Relaxed structures: amorphous Fe46Ni30P24

A learned potential made each cell by melting and quenching, and DFT then relaxed it at 0 K.

A cell of the glass, with its volume free (Fe46Ni30P24), relaxed in r2SCAN:
100
Lattice="10.474 0 0 0 10.474 0 0 0 10.474" pbc="T T T"
Fe 9.555 0.114 0.204
Fe 7.357 9.459 0.176
Ni 2.722 2.106 0.439
P 0.328 2.219 0.397
Ni 4.628 6.486 0.36
Ni 4.341 4.021 0.532
Ni 4.841 8.985 0.501
Ni 0.867 6.71 0.793
Fe 5.364 0.998 0.886
Fe 6.956 3.109 1.01
P 2.614 5.458 1.132
P 0.971 9.06 1.077
P 7.643 0.968 1.177
Fe 9.144 8.09 1.225
Ni 6.836 7.272 1.412
Ni 3.001 10.276 1.443
P 6.082 5.041 1.709
Fe 8.404 5.153 1.849
Fe 0.372 4.24 1.876
Ni 2.771 7.967 2.147
Fe 0.682 0.648 2.194
Fe 9.209 2.449 2.208
P 4.923 7.741 2.316
Ni 2.674 3.684 2.617
Fe 8.975 10.24 2.62
P 2.78 1.542 2.69
Fe 5.033 2.918 2.655
Ni 4.189 5.595 2.65
P 10.069 6.405 2.713
Fe 6.556 9.465 2.677
Ni 6.976 1.412 3.18
Ni 4.638 0.57 3.329
Fe 1.714 5.963 3.272
Fe 0.406 8.744 3.285
Fe 8.366 7.775 3.519
Fe 7.252 3.912 3.57
Ni 6.299 6.358 3.615
Ni 0.804 2.465 3.787
Ni 2.408 10.136 3.999
Fe 9.73 4.418 4.05
Fe 4.548 8.666 4.262
P 4.06 4.12 4.428
P 2.408 7.808 4.386
Fe 8.91 2.14 4.678
Ni 3.072 2.081 4.835
Fe 8.099 10.305 4.831
Fe 0.131 6.741 4.872
P 5.872 0.056 5.039
Fe 0.082 0.309 4.967
Fe 5.732 2.486 5.017
Fe 1.727 4.344 5.043
Fe 3.906 6.255 5.044
P 9.519 8.665 5.389
P 6.098 7.394 5.479
Fe 8.149 6.302 5.625
P 7.973 3.961 5.802
Fe 5.874 5.015 5.9
Fe 1.272 8.836 5.927
P 2.297 0.447 6.099
Fe 0.71 2.267 6.354
Fe 10.162 4.942 6.354
Fe 1.905 6.35 6.518
Ni 5.266 9.059 6.621
Ni 7.711 8.54 6.658
Ni 4.566 1.009 6.753
P 9.141 0.958 6.802
Fe 4.027 3.467 6.792
Ni 7.002 0.59 6.954
Ni 6.531 2.962 7.245
P 4.157 6.245 7.234
Ni 9.926 7.555 7.228
Ni 1.784 4.134 7.599
Fe 6.401 6.753 7.721
Fe 0.546 10.237 7.713
Fe 8.176 5.111 7.852
Fe 3.038 9.765 7.873
P 1.551 7.996 8.087
Fe 2.481 1.674 8.186
P 10.216 3.734 8.202
Ni 8.689 9.903 8.457
Fe 5.188 4.823 8.59
Fe 0.304 5.916 8.742
Ni 4.377 7.866 8.657
Ni 10.018 1.694 8.765
Fe 5.74 10.097 8.795
Fe 5.034 2.061 9.111
P 3.303 3.603 9.108
Fe 2.77 5.972 9.148
Ni 8.313 7.539 9.068
P 6.984 3.564 9.249
Fe 7.485 1.364 9.362
Ni -0.001 8.467 9.574
P 3.673 0.172 9.839
P 6.238 7.718 9.753
Fe 1.351 0.244 9.965
Fe 1.36 4.173 10.131
Ni 2.497 8.415 10.054
Fe 9.133 3.804 10.153
Ni 7.059 5.551 10.162
P 9.283 6.119 10.39

A cell of the glass, with its volume free (Fe46Ni30P24), relaxed in r2SCAN:
100
Lattice="10.4647 0 0 0 10.4647 0 0 0 10.4647" pbc="T T T"
Fe 0.552 4.238 0.024
Fe 8.153 4.224 0.122
P 5.365 2.494 0.163
Ni 2.968 3.979 0.212
Ni 5.61 0.145 0.29
Fe 1.567 1.727 0.545
Fe 7.635 1.903 0.702
P 4.516 8.581 0.915
Fe 9.638 0.399 1.084
Fe 9.739 8.218 1.052
Fe 2.265 8.13 1.207
Fe 3.148 10.414 1.366
Fe 9.55 5.802 1.468
Ni 6.738 8.266 1.536
Fe 10.033 2.787 1.635
Ni 1.844 5.763 1.727
P 7.433 10.331 1.678
Ni 3.876 2.207 1.776
Ni 6.079 3.577 1.901
Fe 7.015 5.81 1.916
P 0.944 9.757 1.889
P 3.881 4.519 2.148
Ni 4.479 6.71 2.055
Ni 1.825 3.444 2.322
P 8.268 3.832 2.559
Ni 5.916 1.168 2.823
P 8.511 7.68 2.946
Fe 1.541 1.133 3.028
Ni 4.842 9.229 2.951
Fe 8.576 1.329 3.098
Ni 0.041 4.628 3.243
P 2.617 7.254 3.261
Fe 0.304 7.133 3.472
P 3.819 0.719 3.563
Ni 9.975 9.605 3.566
Ni 6.444 7.301 3.743
Ni 5.234 5.149 3.77
Ni 7.316 9.644 3.82
Fe 2.128 9.298 4.046
Fe 8.314 5.642 4.141
Fe 3.767 3.129 4.173
Fe 2.306 5.203 4.164
Fe 6.771 3.379 4.289
P 7.069 1.237 4.734
Fe 1.274 3.037 4.712
P 0.206 0.95 4.779
Fe 9.258 3.032 4.779
Fe 4.215 7.375 4.774
Ni 4.427 9.76 5.222
Fe 8.549 7.922 5.332
Fe 10.408 5.554 5.424
Fe 2.479 1.084 5.641
Fe 5.021 1.62 5.555
P 6.208 8.417 5.561
Fe 8.803 0.125 5.688
P 4.108 5.383 5.654
Fe 2.031 7.105 5.791
P 7.814 4.473 6.103
Fe 6.355 6.211 6.085
Fe 0.505 9.591 6.171
Ni 5.326 3.774 6.417
P 2.699 9.306 6.409
Fe 6.562 10.386 6.45
Fe 7.632 2.324 6.665
P 0.506 3.752 6.71
P 10.378 7.491 6.665
Fe 2.716 4.077 6.755
Fe 10.285 1.65 7.007
Fe 8.552 6.22 7.305
P 3.621 2.137 7.407
Fe 4.442 8.073 7.412
Ni 4.245 0.05 7.559
Ni 7.238 8.318 7.645
Ni 0.692 5.694 7.841
Ni 4.458 5.744 7.838
Fe 1.86 0.474 8.143
Ni 8.201 0.434 8.229
Ni 6.916 4.296 8.2
Fe 1.858 8.145 8.185
Fe 5.898 1.787 8.325
Ni 9.462 3.903 8.285
P 10.188 10.129 8.379
P 6.434 6.43 8.483
Fe 1.632 2.889 8.645
P 6.173 9.981 8.662
Ni 9.681 8.032 8.772
Fe 4.467 3.619 8.851
P 2.556 5.183 8.875
P 7.985 2.497 8.98
P 9.535 5.786 9.483
Fe 10.056 1.752 9.638
Ni 3.469 9.354 9.572
Fe 3.566 1.394 9.701
Ni 5.728 8.112 9.675
Fe 3.572 6.771 10.067
Fe 1.017 6.87 10.137
Ni 0.983 9.642 10.11
Ni 7.832 6.876 10.197
Ni 7.929 9.442 10.166
Fe 5.653 5.208 10.363

A cell of the glass, with its volume free (Fe46Ni30P24), relaxed in r2SCAN:
100
Lattice="10.4527 0 0 0 10.4527 0 0 0 10.4527" pbc="T T T"
Ni 9.888 2.849 0.171
Fe 0.967 0.982 0.372
Ni 4.06 6.016 0.436
Fe 7.117 2.078 0.6
Fe 7.7 4.645 0.678
Fe 9.658 8.34 0.786
P 1.279 6.69 0.856
Ni 9.183 0.432 1.089
Ni 3.255 10.409 1.131
Fe 2.668 2.78 1.35
Fe 5.382 8.294 1.402
Fe 9.898 5.117 1.472
P 6.036 5.83 1.479
Fe 5.659 0.412 1.575
Fe 5.154 3.637 1.603
Fe 2.868 7.951 1.694
P 7.457 9.252 1.923
Fe 7.87 7.044 1.959
Fe 0.886 9.531 2.056
Ni 8.722 2.844 2.291
Ni 0.599 3.015 2.424
Ni 1.933 5.145 2.464
P 1.915 1.041 2.568
Fe 0.283 7.105 2.796
P 6.58 2.441 2.866
Ni 4.419 5.791 2.868
Ni 7.769 0.635 3.067
Fe 4.192 1.612 3.099
Fe 7.607 4.848 3.127
P 3.507 3.873 3.419
Fe 10.193 0.97 3.479
P 4.436 7.888 3.491
Ni 9.026 8.955 3.477
Fe 3.102 9.693 3.571
Ni 5.806 9.558 3.666
Fe 10.01 4.758 3.853
P 8.85 6.752 3.964
P 1.126 8.698 4.126
Ni 2.529 7.046 4.169
Fe 6.59 7.233 4.212
Ni 5.705 3.898 4.271
Fe 8.192 2.768 4.746
P 0.434 2.885 4.724
Fe 6.083 1.226 4.76
Fe 1.753 1.021 4.948
Ni 2.006 4.658 4.933
P 8.429 0.244 5.131
Fe 4.595 6.131 5.24
P 3.98 0.366 5.271
Fe 0.347 6.662 5.415
Ni 3.877 2.757 5.476
Ni 10.352 9.695 5.491
Fe 7.954 5.236 5.552
Fe 4.511 8.5 5.804
Ni 2.231 9.297 5.987
Ni 6.901 9.376 5.95
Fe 8.541 7.647 6.101
Ni 9.825 1.617 6.304
Fe 10.069 4.19 6.372
P 6.319 6.843 6.534
P 6.041 2.44 6.554
Fe 1.689 2.876 6.696
Ni 5.705 4.551 6.707
P 3.374 4.726 6.673
Ni 2.626 6.906 6.696
Ni 5.233 0.327 7.045
Ni 2.987 0.988 7.216
Ni 7.95 3.281 7.2
Ni 8.986 9.917 7.342
P 9.676 6.199 7.391
Fe 0.677 8.195 7.511
Fe 0.86 0.239 7.921
Fe 1.427 5.035 7.909
Ni 5.845 8.326 8.037
Fe 4.173 3.075 8.072
Ni 7.49 5.712 8.056
Ni 3.282 9.026 8.141
P 6.997 10.186 8.13
P 0.015 2.648 8.232
Fe 4.515 6.129 8.204
Fe 8.399 8.023 8.646
Fe 6.324 1.835 8.73
Fe 8.736 1.303 8.983
Fe 9.603 4.582 9
Fe 2.047 2.481 9.213
Fe 2.403 6.941 9.239
P 7.709 3.471 9.318
P 2.859 0.387 9.398
Fe 0.081 6.764 9.424
P 9.775 9.814 9.533
Fe 5.676 4.358 9.579
Fe 5.048 10.161 9.656
P 4.393 7.96 9.766
Fe 6.437 6.942 10.032
P 3.478 4.069 10.083
Fe 1.426 9.045 10.103
Fe 4.494 1.939 10.348
P 8.575 6.467 10.333
Ni 7.373 9.862 10.27
Ni 1.385 4.66 10.424

A cell of the glass, with its volume free (Fe46Ni30P24), relaxed in r2SCAN:
100
Lattice="10.5019 0 0 0 10.5019 0 0 0 10.5019" pbc="T T T"
Ni 4.471 3.735 0.009
Ni 9.523 5.984 0.031
P 0.782 2.123 0.06
Fe 1.8 4.195 0.074
Ni 1.273 0.004 0.257
P 6.657 3.147 0.26
Fe 9.2 3.192 0.292
Ni 1.816 8.141 0.285
Fe 7.333 7.35 0.563
P 5.552 9.918 0.868
Ni 2.828 2.061 1.146
Fe 5.305 5.957 1.121
Ni 9.886 8.452 1.124
Fe 9.611 0.722 1.186
Fe 5.318 1.587 1.378
Ni 7.673 4.837 1.506
Fe 1.085 6.097 1.62
Ni 7.531 9.623 1.678
Fe 3.304 9.893 1.759
Fe 3.326 7.202 1.902
P 9.775 4.88 1.959
Fe 7.761 2.08 2.103
Ni 0.597 3.123 2.124
Fe 3.229 4.558 2.068
Fe 5.643 3.861 2.398
Fe 5.409 8.245 2.47
Fe 1.297 8.751 2.632
Fe 1.344 0.747 2.803
P 6.629 6.202 2.901
P 9.643 7.614 3.084
P 9.786 1.599 3.277
Ni 9.426 9.881 3.267
Fe 3.991 1.031 3.374
P 2.436 2.784 3.385
P 6.086 1.883 3.636
Ni 8.97 3.751 3.633
P 2.208 6.213 3.635
Ni 7.605 8.089 3.672
Ni 4.527 5.796 3.81
Ni 6.373 10.216 4.032
Fe 10.487 5.704 4.084
Fe 3.289 8.042 4.187
P 2.488 10.042 4.276
Ni 4.431 3.259 4.397
Fe 8.135 1.546 4.714
Ni 0.117 8.32 4.84
P 5.427 8.306 4.808
Fe 0.493 2.706 4.914
Ni 6.776 3.748 4.939
Fe 2.555 4.504 5.103
P 8.419 5.348 5.059
Fe 0.419 0.247 5.182
Fe 6.478 6.382 5.237
Fe 2.68 1.61 5.394
Fe 8.583 9.782 5.532
Ni 4.278 9.988 5.615
Fe 1.554 6.578 5.84
Fe 5.532 1.517 5.884
P 4.941 4.786 5.977
Fe 8.502 7.361 6.214
Ni 2.117 8.978 6.215
Ni 3.964 6.744 6.275
Fe 9.203 3.822 6.407
P 0.776 4.513 6.401
Ni 6.511 9.147 6.491
P 7.446 2.464 6.655
Ni 9.542 1.347 6.891
Ni 3.824 3.11 6.87
P 0.093 8.088 6.972
P 1.212 1.685 7.184
Fe 7.109 4.828 7.209
Ni 6.119 7.065 7.526
Fe 3.136 0.585 7.591
P 5.297 0.1 7.703
Ni 7.324 0.657 7.797
Fe 0.056 6.026 7.925
Fe 4.253 8.594 7.877
Fe 8.751 9.326 7.938
Fe 2.358 4.915 7.998
Fe 0.747 10.082 7.963
Ni 4.783 5 8.223
Ni 2.124 7.544 8.216
Fe 0.204 3.273 8.483
Fe 5.424 2.453 8.593
Ni 8.239 6.94 8.609
P 8.935 4.813 8.717
Fe 8.033 2.794 8.782
Fe 2.764 2.605 9.003
Fe 9.67 0.929 9.251
Fe 10.327 8.186 9.305
Fe 6.545 9.093 9.269
P 2.564 9.524 9.265
P 5.351 6.813 9.483
Fe 6.891 5.109 9.658
P 1.178 6.265 9.813
Fe 4.188 0.669 9.886
Ni 3.348 6.021 10.128
P 8.612 9.52 10.223
Fe 7.231 0.941 10.318
Ni 4.263 8.428 10.415
